Relaxed structures from a DFT study of an O vacancy near the interface of HfO2/SiO2 on Si(001)

They can include metastable forms and reference structures, such as a clean host or a free molecule. Learned potentials proposed many of the starting structures, and made any amorphous part.

A periodic cell (H4Hf33O129Si122, charge +2), relaxed in r2SCAN:
288
Lattice="10.8885 0 0 0 10.8885 0 1.0762 -0.3654 37.9438" pbc="T T T"
O 2.903 2.723 0.14
O 8.301 8.1 0.105
Si 9.479 9.277 0.234
Si 4.08 3.849 0.272
Si 2.063 7.033 0.334
Si 4.134 9.408 0.403
Si 1.672 1.701 0.461
Si 7.541 1.76 0.559
Si 9.245 3.522 0.56
Si 7.318 7.113 0.9
Si 0.277 8.136 1.486
Si 2.878 0.037 1.649
Si 5.714 2.766 1.637
Si 8.526 0.009 1.723
Si 3.065 5.457 1.703
Si 8.385 5.295 1.805
Si 0.153 2.748 1.856
Si 5.594 8.271 1.859
Si 4.314 1.381 2.99
Si 9.825 6.821 2.984
Si 1.547 9.513 2.992
Si 1.594 4.162 3.066
Si 7.095 9.615 3.111
Si 9.824 1.291 3.202
Si 6.938 4.081 3.167
Si 4.343 6.776 3.164
Si 5.648 0.046 4.423
Si 2.957 2.742 4.379
Si 8.38 2.698 4.446
Si 0.237 5.482 4.439
Si 2.92 8.183 4.401
Si 8.441 8.164 4.395
Si 5.676 5.458 4.55
Si 0.291 10.828 4.497
Si 1.638 1.369 5.79
Si 7.016 1.371 5.808
Si 4.275 4.075 5.814
Si 9.757 4.088 5.78
Si 1.579 6.845 5.795
Si 7.086 6.829 5.818
Si 4.303 9.536 5.776
Si 9.773 9.501 5.813
Si 8.391 -0.005 7.129
Si 0.243 2.724 7.135
Si 2.929 5.468 7.141
Si 5.686 8.189 7.146
Si 2.975 0.018 7.17
Si 5.66 2.731 7.156
Si 8.421 5.445 7.175
Si 0.229 8.158 7.184
Si 4.338 1.377 8.536
Si 9.744 1.363 8.487
Si 1.584 4.112 8.5
Si 7.023 4.085 8.511
Si 4.314 6.809 8.499
Si 1.594 9.531 8.513
Si 7.05 9.546 8.513
Si 9.765 6.806 8.551
Si 11.079 -0.02 9.842
Si 2.978 2.784 9.846
Si 5.716 0.024 9.879
Si 8.37 2.707 9.862
Si 5.668 5.447 9.871
Si 11.121 5.441 9.894
Si 2.973 8.181 9.867
Si 8.387 8.178 9.888
Si 1.585 1.382 11.084
Si 9.704 4.086 11.204
Si 1.606 6.821 11.227
Si 7.007 6.821 11.233
Si 4.375 9.537 11.209
Si 7.048 1.359 11.297
Si 4.337 4.105 11.283
Si 9.725 9.538 11.278
Si 2.99 0.089 12.414
Si 11.079 2.657 12.439
Si 2.984 5.516 12.614
Si 8.36 5.467 12.582
Si 5.697 8.185 12.642
Si 11.13 8.175 12.588
Si 8.347 -0.038 12.707
Si 5.697 2.729 12.668
Si 1.544 4.044 13.716
Si 1.687 9.61 13.755
Si 4.299 1.314 13.947
Si 9.804 1.329 13.933
Si 9.75 6.821 13.944
Si 7.032 4.127 14.031
Si 4.268 6.923 14.056
Si 7.015 9.487 14.167
Si 2.637 2.52 15.072
Si 10.958 5.188 15.083
Si 0.573 0.187 15.171
Si 8.748 2.978 15.187
Si 3.292 8.774 15.235
Si 5.864 5.768 15.316
Si 5.109 10.402 15.259
Si 8.25 7.853 15.468
O 1.585 1.391 15.62
O 9.865 4.088 15.688
O 7.074 6.766 15.773
H 0.865 5.816 16.162
O 3.059 3.352 16.403
O 8.181 2.2 16.507
O 11.204 10.243 16.565
H 5.388 -0.054 16.659
O 5.116 5.409 16.718
O 2.496 8.645 16.695
O 8.914 8.12 16.954
Si 1.287 9.358 17.538
Si 2.586 3.399 17.949
O 6.464 3.545 17.9
Si 7.856 2.725 18
O 10.02 5.925 17.977
O 1.06 3.989 18.073
Si 5.306 4.651 18.121
Si 9.787 7.516 18.191
O 11.228 8.248 18.237
O 9.214 3.486 18.507
O 2.673 1.91 18.552
O 3.818 4.225 18.64
Si 10.493 4.508 18.63
O 1.965 10.265 18.695
O 7.463 1.495 18.946
O 5.943 5.579 19.29
Si 2.058 0.776 19.502
O 9.003 7.75 19.627
O 11.443 1.297 19.871
O 6.669 10.079 19.971
Si 7.528 0.558 20.239
O 10.717 4.769 20.206
O 9.119 0.271 20.465
Si 6.369 5.193 20.802
O 2.918 0.607 20.859
Si 10.392 1.054 21.044
O 7.817 4.55 21.098
Si 9.185 8.009 21.217
Hf 5.984 8.803 21.279
O 5.265 4.159 21.432
O 6.356 6.668 21.506
O 7.045 1.241 21.617
O 10.339 8.985 21.599
O 3.236 5.769 21.656
Hf 9.712 4.49 21.805
O 10.033 2.438 21.898
O 4.135 8.243 21.914
O 7.833 8.575 22.043
O 9.319 6.602 22.082
O 1.53 7.71 22.145
O 2.81 3.163 22.158
Si 3.866 4.371 22.175
O 11.068 0.311 22.327
Si 2.991 7.191 22.366
O 5.38 10.282 22.545
Hf 3.108 1.055 22.762
O 11.281 4.845 23.146
Hf 0.682 9.25 23.114
Hf 7.566 6.651 23.312
O 2.572 9.974 23.28
Hf 6.543 0.868 23.489
O 4.863 1.97 23.557
O 1.577 1.844 23.76
O 3.822 4.601 23.842
O 6.45 5.027 23.798
Hf 10.419 1.565 23.932
O 8.845 4.88 23.949
O 8.387 1.985 23.988
O 3.32 7.202 24.047
O 5.863 7.622 24.04
Hf 4.422 9.194 24.087
Hf 1.828 3.854 24.164
Hf 10.415 6.049 24.722
O 11.452 7.843 24.659
O 10.629 10.628 24.727
O 8.716 7.457 24.789
O 6.198 10.158 24.851
Hf 7.482 3.618 24.965
Hf 5.017 5.937 24.96
O 3.674 0.372 25.057
O 10.969 3.106 25.253
O 6.54 1.683 25.517
O 1.357 5.493 25.481
Hf 4.511 2.229 25.69
O 2.684 3.055 25.932
O 5.575 4.036 25.9
Hf 2.138 7.329 26.006
O 3.678 8.795 26.005
O 6.689 6.297 26.318
O 3.752 6.042 26.511
O 8.607 9.742 26.533
O 9.784 6.022 26.619
Hf 6.824 -0.245 26.692
Hf 8.294 7.567 26.772
Hf 10.514 10.444 26.765
O 1.43 0.815 26.917
O 7.97 3.768 26.864
O 1.243 9.124 26.876
Hf 3.001 10.504 26.871
O 9.898 1.468 26.997
Hf 0.9 2.76 27.127
O 4.641 0.919 27.335
O 6.427 8.849 27.509
Hf 6.475 4.923 27.849
O 7.207 1.128 28.142
O 1.915 6.895 28.096
O 9.957 7.91 28.096
O 10.327 3.914 28.197
Hf 8.809 2.491 28.302
O 4.851 3.68 28.37
O 2.146 3.826 28.399
Hf 3.372 5.45 28.471
O 8.015 6.132 28.561
Hf 9.939 5.848 28.762
O 5.215 6.411 28.821
O 2.731 9.729 28.848
O 10.599 10.342 28.861
Hf 11.7 8.507 28.967
Hf 5.522 1.878 29.128
O 7.216 3.443 29.336
Hf 5.705 8.356 29.318
O 11.69 1.966 29.493
O 5.332 10.522 29.638
O 3.626 1.555 29.857
O 9.139 1.83 30.219
O 11.055 6.918 30.219
Hf 2.287 3.012 30.273
O 7.36 8.333 30.262
O 3.154 5.043 30.41
Hf 3.545 10.406 30.479
Hf 10.808 0.506 30.569
O 9.52 4.576 30.808
O 4.342 8.479 30.847
O 0.898 9.403 30.879
O 5.814 2.418 31.197
Hf 7.874 3.202 31.282
O 1.877 0.917 31.662
O 1.127 4.256 31.762
O 6.992 4.951 31.803
Si 7.666 8.591 31.82
O 3.474 3.218 32.135
Si 10.478 4.576 32.098
Hf 11.142 7.96 32.098
O 9.16 8.162 32.139
O 7.336 10.112 32.232
O 9.82 0.155 32.281
O 2.327 7.111 32.283
Si 4.854 2.46 32.51
Hf 2.928 5.153 32.488
O 6.508 7.669 32.62
O 3.094 9.795 32.639
O 7.777 1.811 32.692
Si 8.346 0.324 32.909
O 4.272 0.98 32.868
O 4.844 5.954 32.949
Si 6.515 6.011 32.876
Hf 4.008 8.009 32.879
Si 2.708 0.441 32.994
O 10.278 5.967 33.005
O 9.95 3.398 33.111
O 5.445 3.239 33.823
O 11.351 8.807 33.896
O 7.646 5.869 34.078
O 1.991 0.661 34.384
O 2.373 5.238 34.383
Si 9.239 6.049 34.383
O 8.241 0.044 34.522
Si 10.122 3.291 34.766
O 3.516 7.602 34.761
O 9.489 7.449 35.113
O 11.62 2.762 35.161
O 8.896 2.434 35.333
O 9.823 4.816 35.258
Si 10.915 8.251 35.334
O 3.55 2.465 35.354
Si 5.165 2.763 35.38
Si 2.522 6.474 35.417
Si 2.049 1.835 35.506
Si 7.861 1.197 35.584
O 6.261 1.563 35.554
O 1.086 7.123 35.783
O 5.477 3.805 36.603
O 10.797 9.292 36.591
O 2.974 5.873 36.859
O 1.959 1.14 36.961
O 8.188 0.696 37.076
H 10.809 3.654 37.206
H 5.917 9.586 37.16
O 4.162 7.882 37.869

A periodic cell (H4Hf33O129Si122, charge +2), relaxed in r2SCAN:
288
Lattice="10.8885 0 0 0 10.8885 0 1.0762 -0.3654 37.9438" pbc="T T T"
O 2.816 2.808 0.087
Si 3.996 3.928 0.247
O 8.224 8.224 0.165
Si 9.423 9.375 0.229
Si 1.967 7.116 0.347
Si 1.541 1.827 0.364
Si 4.024 9.495 0.372
Si 9.168 3.685 0.535
Si 7.492 1.927 0.566
Si 7.217 7.233 0.915
Si 0.201 8.233 1.499
Si 2.757 0.147 1.581
Si 5.628 2.865 1.632
Si 8.456 0.129 1.688
Si 2.997 5.542 1.692
Si 0.072 2.87 1.811
Si 8.297 5.421 1.815
Si 5.486 8.386 1.848
Si 4.221 1.458 2.952
Si 1.528 4.245 3.049
Si 9.756 6.914 2.994
Si 1.478 9.617 2.977
Si 7.028 9.713 3.079
Si 9.758 1.4 3.17
Si 6.859 4.176 3.161
Si 4.27 6.864 3.155
Si 5.569 0.129 4.395
Si 2.886 2.82 4.362
Si 8.31 2.789 4.429
Si 0.172 5.563 4.428
Si 2.847 8.274 4.386
Si 8.367 8.261 4.383
Si 0.218 0.042 4.476
Si 5.605 5.552 4.546
Si 1.571 1.453 5.78
Si 6.944 1.452 5.784
Si 4.207 4.155 5.799
Si 9.691 4.169 5.77
Si 1.513 6.928 5.783
Si 7.02 6.919 5.81
Si 4.238 9.617 5.762
Si 9.705 9.595 5.797
Si 8.319 0.077 7.115
Si 5.594 2.809 7.142
Si 11.063 2.803 7.125
Si 2.863 5.547 7.129
Si 5.619 8.269 7.138
Si 2.909 0.095 7.158
Si 8.355 5.527 7.163
Si 11.049 8.24 7.168
Si 4.278 1.448 8.525
Si 9.68 1.436 8.476
Si 1.522 4.186 8.49
Si 6.963 4.157 8.5
Si 4.253 6.88 8.49
Si 9.706 6.881 8.54
Si 1.534 9.601 8.502
Si 6.989 9.62 8.505
Si 11.016 0.048 9.831
Si 2.917 2.853 9.835
Si 5.656 0.092 9.872
Si 8.31 2.777 9.854
Si 5.607 5.515 9.862
Si 11.06 5.511 9.886
Si 2.913 8.247 9.859
Si 8.327 8.246 9.88
Si 1.527 1.445 11.073
Si 9.65 4.149 11.199
Si 1.55 6.883 11.221
Si 6.954 6.88 11.227
Si 4.321 9.595 11.202
Si 6.993 1.422 11.29
Si 4.281 4.167 11.274
Si 9.669 9.6 11.271
Si 2.932 0.145 12.4
Si 11.027 2.715 12.435
Si 8.306 5.521 12.58
Si 2.928 5.573 12.608
Si 5.647 8.24 12.641
Si 11.072 8.233 12.583
Si 8.292 0.021 12.703
Si 5.641 2.788 12.66
Si 1.497 4.094 13.717
Si 1.64 9.662 13.745
Si 4.248 1.362 13.931
Si 9.759 1.376 13.93
Si 9.702 6.87 13.94
Si 6.986 4.171 14.031
Si 4.225 6.965 14.052
Si 6.971 9.538 14.169
Si 2.594 2.564 15.067
Si 10.907 5.233 15.082
Si 0.529 0.231 15.172
Si 8.7 3.014 15.193
Si 3.248 8.816 15.217
Si 5.058 10.452 15.249
Si 5.822 5.807 15.318
Si 8.21 7.895 15.474
O 1.536 1.441 15.617
O 9.812 4.134 15.686
O 7.023 6.819 15.766
H 0.813 5.862 16.16
O 3.042 3.377 16.4
O 8.147 2.222 16.512
H 5.325 0.005 16.648
O 11.17 10.283 16.566
O 5.1 5.43 16.727
O 2.449 8.668 16.672
O 8.88 8.13 16.964
Si 1.254 9.385 17.529
Si 2.57 3.414 17.948
O 6.431 3.542 17.914
Si 7.831 2.733 18.015
O 10.011 5.938 17.985
O 1.039 3.993 18.059
Si 5.287 4.664 18.127
Si 9.763 7.527 18.196
O 11.195 8.278 18.232
O 2.675 1.925 18.549
O 9.192 3.5 18.503
O 3.795 4.248 18.642
Si 10.477 4.515 18.629
O 1.959 10.28 18.679
O 7.453 1.51 18.979
O 5.938 5.584 19.297
Si 2.07 0.783 19.498
O 8.987 7.742 19.639
O 0.572 1.302 19.878
O 6.673 10.07 19.983
O 10.717 4.755 20.204
Si 7.542 0.543 20.254
O 9.139 0.247 20.433
O 2.943 0.593 20.846
Si 6.384 5.176 20.799
Si 10.401 1.028 21.038
O 7.83 4.529 21.086
Si 9.193 7.979 21.231
Hf 6.005 8.783 21.293
O 5.292 4.133 21.433
O 6.372 6.641 21.522
O 10.359 8.943 21.603
O 7.094 1.192 21.661
O 3.262 5.743 21.671
Hf 9.722 4.455 21.807
O 10.037 2.405 21.899
O 4.162 8.216 21.931
O 9.328 6.567 22.087
O 7.847 8.55 22.059
O 2.855 3.131 22.167
Si 3.9 4.349 22.188
O 1.557 7.681 22.155
O 11.072 0.273 22.314
Si 3.018 7.164 22.383
O 5.42 10.244 22.585
Hf 3.154 1.017 22.753
O 11.3 4.8 23.138
Hf 0.704 9.225 23.114
Hf 7.574 6.6 23.321
O 2.6 9.951 23.283
Hf 6.599 0.811 23.538
O 4.914 1.917 23.583
O 1.608 1.793 23.729
O 6.47 4.97 23.841
Hf 10.448 1.527 23.927
O 3.854 4.572 23.852
O 8.864 4.839 23.95
O 8.422 1.96 24.014
O 3.337 7.174 24.065
O 5.88 7.571 24.068
Hf 4.446 9.16 24.119
Hf 1.856 3.806 24.154
Hf 10.439 6.017 24.703
O 11.47 7.816 24.664
O 10.648 10.585 24.715
O 8.732 7.431 24.766
O 6.221 10.103 24.919
Hf 7.52 3.579 25.009
Hf 5.037 5.892 24.994
O 3.731 0.301 25.083
O 11.014 3.048 25.244
O 1.379 5.458 25.465
O 6.594 1.637 25.552
Hf 4.556 2.156 25.697
O 2.735 2.987 25.888
O 5.599 3.979 25.967
Hf 2.153 7.29 26.006
O 3.719 8.738 26.035
O 6.695 6.252 26.337
O 3.765 6.007 26.543
O 8.614 9.752 26.498
O 9.775 5.966 26.586
Hf 8.305 7.564 26.746
Hf 10.536 10.399 26.75
O 1.473 0.743 26.83
Hf 6.821 10.596 26.774
O 8.01 3.738 26.916
O 1.289 9.09 26.878
Hf 3.038 10.44 26.902
O 9.951 1.426 27.025
Hf 0.973 2.693 27.118
O 4.727 0.852 27.368
O 6.598 8.76 27.662
Hf 6.509 4.885 27.878
O 9.977 7.919 27.996
O 1.896 6.854 28.101
O 7.303 1.095 28.186
O 10.425 3.887 28.172
Hf 8.911 2.476 28.348
O 2.272 3.788 28.302
O 4.907 3.649 28.503
Hf 3.385 5.482 28.512
O 8.016 6.158 28.552
Hf 9.945 5.827 28.698
O 5.258 6.369 28.895
O 2.775 9.682 28.879
O 10.641 10.305 28.87
Hf 11.708 8.495 28.956
Hf 5.634 1.858 29.165
O 0.991 1.819 29.308
O 7.307 3.4 29.402
Hf 5.971 8.221 29.501
O 5.508 10.352 29.695
O 3.792 1.414 29.887
Hf 2.432 2.904 30.132
O 10.941 6.962 30.161
O 9.331 1.846 30.254
O 2.907 5.087 30.408
Hf 3.682 10.275 30.491
Hf 10.948 0.47 30.553
O 9.518 4.61 30.635
O 7.57 8.019 30.628
O 4.464 8.365 30.89
O 0.941 9.286 30.896
O 5.853 2.454 31.226
Hf 7.93 3.119 31.366
O 2.005 0.767 31.573
O 1.075 3.548 31.559
Si 10.597 4.372 31.791
O 3.49 3.277 32.07
O 7.022 4.823 32.069
Hf 11.334 7.739 32.087
O 2.364 7.153 32.249
Si 7.674 8.106 32.221
O 9.953 0.043 32.258
O 7.76 1.488 32.508
Si 4.846 2.531 32.499
Hf 2.515 5.06 32.455
O 11.255 5.669 32.498
O 7.725 9.628 32.675
O 3.249 9.768 32.709
O 6.273 7.455 32.824
O 4.306 1.052 32.919
O 9.748 3.422 32.866
O 4.59 5.781 32.941
O 8.854 7.103 32.85
Hf 4.072 7.899 32.941
Si 8.518 0.149 32.972
Si 2.782 0.42 32.973
Si 6.222 5.737 33.095
O 5.448 3.323 33.81
O 11.015 8.648 33.837
O 1.938 0.768 34.278
O 2.337 5.207 34.423
Si 8.726 6.324 34.387
Si 9.988 3.486 34.529
O 7.171 5.812 34.463
O 8.436 0.208 34.604
O 9.723 5.083 34.738
O 3.416 7.584 34.789
O 11.484 2.906 34.946
O 8.741 2.729 35.202
O 3.48 2.561 35.275
Si 5.107 2.823 35.35
Si 1.939 1.983 35.366
Si 2.402 6.465 35.427
O 9.201 7.504 35.373
Si 10.707 8.196 35.357
Si 7.855 1.388 35.536
O 6.225 1.623 35.489
O 11.813 7.08 35.715
O 5.417 3.856 36.579
O 10.751 9.303 36.568
O 1.807 1.356 36.855
O 2.82 5.926 36.903
O 8.195 0.956 37.039
H 10.664 3.789 37.136
H 5.822 9.657 37.129
O 4.072 7.948 37.843

A periodic cell (H4Hf33O129Si122, charge +2), relaxed in r2SCAN:
288
Lattice="10.8885 0 0 0 10.8885 0 1.0762 -0.3654 37.9438" pbc="T T T"
Si 7.213 6.922 0.114
O 2.847 2.714 0.169
O 8.344 8.113 0.189
Si 9.478 9.268 0.209
Si 4.023 3.835 0.266
Si 1.991 7.016 0.329
Si 4.098 9.366 0.339
Si 1.582 1.711 0.38
Si 7.512 1.765 0.516
Si 9.193 3.535 0.559
Si 0.239 8.127 1.523
Si 2.829 0.023 1.575
Si 5.673 2.747 1.633
Si 8.254 5.38 1.633
Si 5.669 8.11 1.57
Si 8.483 -0.004 1.692
Si 3.012 5.438 1.711
Si 0.092 2.733 1.842
Si 4.262 1.347 2.931
Si 9.737 6.756 2.893
Si 7.02 9.502 2.938
Si 1.551 4.127 3.036
Si 4.366 6.796 3.038
Si 1.53 9.51 2.956
Si 6.933 4.107 3.076
Si 9.774 1.268 3.168
Si 5.63 -0.025 4.32
Si 8.389 8.129 4.315
Si 2.928 8.169 4.339
Si 2.925 2.708 4.354
Si 8.341 2.704 4.4
Si 0.174 5.468 4.383
Si 5.643 5.449 4.479
Si 0.254 10.807 4.469
Si 6.973 1.332 5.714
Si 9.724 4.073 5.739
Si 1.558 6.818 5.71
Si 4.285 9.521 5.72
Si 9.723 9.462 5.742
Si 1.597 1.346 5.757
Si 4.253 4.063 5.752
Si 7.048 6.81 5.757
Si 2.95 -0.007 7.136
Si 8.355 -0.027 7.076
Si 0.207 2.708 7.111
Si 5.633 2.7 7.101
Si 2.899 5.449 7.096
Si 8.382 5.428 7.14
Si 0.202 8.131 7.125
Si 5.657 8.167 7.111
Si 9.706 1.337 8.441
Si 4.309 1.359 8.491
Si 1.557 4.095 8.461
Si 6.992 4.055 8.463
Si 4.284 6.787 8.454
Si 9.739 6.787 8.502
Si 1.563 9.503 8.461
Si 7.021 9.525 8.47
Si 11.05 -0.044 9.81
Si 8.341 2.683 9.841
Si 2.949 2.763 9.824
Si 5.639 5.422 9.843
Si 2.944 8.159 9.84
Si 5.688 0.005 9.854
Si 11.093 5.424 9.869
Si 8.363 8.156 9.863
Si 1.555 1.355 11.053
Si 9.678 4.066 11.176
Si 1.58 6.802 11.198
Si 6.981 6.793 11.203
Si 4.349 9.512 11.177
Si 9.7 9.517 11.247
Si 7.019 1.337 11.272
Si 4.311 4.085 11.257
Si 2.959 0.066 12.407
Si 11.058 2.635 12.436
Si 8.332 5.438 12.584
Si 2.959 5.499 12.601
Si 5.676 8.163 12.632
Si 11.103 8.153 12.576
Si 8.324 -0.06 12.693
Si 5.673 2.712 12.659
Si 1.522 4.031 13.701
Si 1.662 9.582 13.74
Si 4.274 1.296 13.929
Si 9.779 1.302 13.918
Si 9.73 6.797 13.927
Si 7.005 4.098 14.033
Si 4.241 6.908 14.041
Si 6.998 9.464 14.151
Si 2.617 2.516 15.082
Si 10.939 5.168 15.089
Si 0.552 0.164 15.182
Si 8.723 2.938 15.216
Si 3.27 8.765 15.243
Si 5.837 5.752 15.335
Si 5.097 10.395 15.251
Si 8.248 7.831 15.482
O 1.558 1.379 15.585
O 9.843 4.062 15.655
O 7.062 6.747 15.738
H 0.847 5.797 16.162
O 3.038 3.336 16.405
O 8.184 2.158 16.532
H 5.388 -0.058 16.645
O 11.201 10.227 16.567
O 5.087 5.429 16.731
O 2.486 8.648 16.695
O 8.914 8.088 16.951
Si 1.283 9.355 17.569
O 6.484 3.577 17.821
Si 7.85 2.725 18.029
Si 2.582 3.381 17.972
O 10.026 5.908 17.97
O 1.061 3.985 18.072
Si 5.315 4.652 18.137
Si 9.783 7.493 18.216
O 11.224 8.231 18.226
O 2.669 1.887 18.548
O 9.223 3.475 18.488
O 3.829 4.201 18.633
Si 10.496 4.501 18.664
O 1.964 10.266 18.705
O 7.397 1.543 18.998
O 5.958 5.568 19.296
Si 2.069 0.772 19.546
O 9 7.743 19.63
O 0.569 1.294 19.895
O 6.657 10.095 19.995
O 10.721 4.767 20.222
Si 7.521 0.567 20.278
O 9.125 0.296 20.41
Si 6.396 5.209 20.825
O 2.942 0.604 20.882
Si 10.381 1.058 21.059
O 7.839 4.547 21.076
Si 9.203 8.015 21.231
Hf 5.996 8.831 21.345
O 5.289 4.179 21.447
O 6.394 6.688 21.506
O 10.384 8.975 21.557
O 7.089 1.224 21.676
O 3.258 5.781 21.671
O 10.028 2.446 21.895
Hf 9.719 4.49 21.851
O 4.143 8.256 21.868
O 9.326 6.606 22.082
O 7.87 8.602 22.059
O 2.862 3.163 22.176
Si 3.894 4.39 22.207
O 1.55 7.717 22.158
O 11.02 0.3 22.342
Si 3.016 7.21 22.374
O 5.383 10.313 22.601
Hf 3.159 1.061 22.806
Hf 0.692 9.256 23.124
O 11.297 4.838 23.153
Hf 7.588 6.673 23.344
O 2.58 9.982 23.295
Hf 6.582 0.875 23.568
O 4.909 1.989 23.606
O 1.59 1.837 23.735
O 6.476 5.044 23.828
O 3.842 4.629 23.862
Hf 10.435 1.566 23.964
O 8.41 2.016 24.02
O 8.865 4.893 23.953
O 5.881 7.654 24.03
O 3.351 7.24 24.051
Hf 4.433 9.226 24.147
Hf 1.849 3.852 24.184
Hf 10.433 6.059 24.745
O 11.464 7.856 24.665
O 10.638 10.634 24.746
O 8.735 7.483 24.796
O 6.214 10.175 24.922
Hf 7.507 3.638 25.026
Hf 5.042 5.958 24.988
O 3.713 0.366 25.068
O 11 3.098 25.267
O 1.382 5.506 25.475
O 6.587 1.702 25.569
Hf 4.546 2.233 25.741
O 2.716 3.037 25.91
O 5.591 4.046 25.936
Hf 2.155 7.345 26.016
O 3.716 8.798 26.044
O 6.697 6.311 26.33
O 3.76 6.051 26.515
O 8.605 9.806 26.534
O 9.792 6.024 26.619
Hf 6.82 -0.215 26.785
Hf 8.299 7.622 26.792
Hf 10.522 10.459 26.798
O 1.457 0.807 26.869
O 7.994 3.788 26.924
O 1.279 9.15 26.878
Hf 3.021 10.504 26.914
O 9.925 1.49 27.062
Hf 0.933 2.745 27.165
O 4.691 0.918 27.37
O 6.517 8.841 27.591
Hf 6.508 4.95 27.894
O 9.974 7.972 28.032
O 1.933 6.921 28.076
O 7.265 1.169 28.217
O 10.39 3.949 28.228
O 2.243 3.809 28.334
Hf 8.874 2.533 28.404
O 4.908 3.688 28.454
Hf 3.372 5.496 28.492
O 8.022 6.204 28.555
Hf 9.954 5.892 28.754
O 5.214 6.412 28.86
O 2.786 9.73 28.872
O 10.618 10.359 28.887
Hf 0.84 8.544 28.977
Hf 5.595 1.914 29.216
O 0.92 1.895 29.363
O 7.295 3.518 29.434
Hf 5.771 8.34 29.412
O 5.408 10.498 29.675
O 3.733 1.532 29.926
O 11.068 6.974 30.13
Hf 2.35 2.991 30.213
O 9.274 1.92 30.302
O 2.907 5.137 30.391
O 7.357 8.159 30.43
Hf 3.605 10.378 30.528
Hf 10.895 0.523 30.588
O 9.518 4.7 30.786
O 4.423 8.493 30.933
O 0.949 9.397 30.887
O 5.847 2.561 31.263
Hf 7.914 3.298 31.421
O 1.945 0.89 31.615
O 1.041 3.724 31.668
Si 10.568 4.543 31.992
Si 7.716 8.427 31.979
O 3.488 3.414 32.097
Hf 11.176 7.903 32.12
O 9.193 7.904 32.236
O 9.888 0.117 32.289
O 7.14 4.955 32.27
O 2.409 7.24 32.275
O 7.458 9.99 32.291
Hf 2.495 5.215 32.447
Si 4.819 2.636 32.526
O 11.239 5.857 32.64
O 7.819 1.751 32.654
O 3.214 9.869 32.727
Si 8.408 0.277 32.906
O 4.255 1.158 32.923
O 6.554 7.627 32.876
Si 2.744 0.506 32.997
O 4.759 5.988 33.026
Hf 4.064 7.981 32.977
O 9.768 3.66 33.136
Si 6.399 5.985 33.236
O 5.428 3.345 33.87
O 11.241 8.743 33.933
O 1.907 0.821 34.312
O 2.42 5.205 34.42
O 8.252 0.077 34.534
O 7.131 5.908 34.731
Si 9.963 3.48 34.777
O 3.405 7.638 34.852
O 11.493 2.924 35.119
O 8.783 2.522 35.306
O 9.277 7.509 35.268
Si 10.787 8.165 35.345
Si 1.938 1.987 35.436
O 3.475 2.562 35.38
Si 5.101 2.807 35.373
O 9.591 4.926 35.421
Si 2.434 6.459 35.425
Si 7.799 1.247 35.538
O 6.186 1.585 35.545
Si 8.49 6.129 35.624
O 11.824 6.998 35.772
O 5.439 3.813 36.635
O 10.836 9.263 36.59
O 1.84 1.267 36.9
O 2.854 5.847 36.892
O 8.131 0.741 37.042
H 5.773 9.582 37.054
H 10.813 3.567 37.196
O 4.073 7.865 37.872
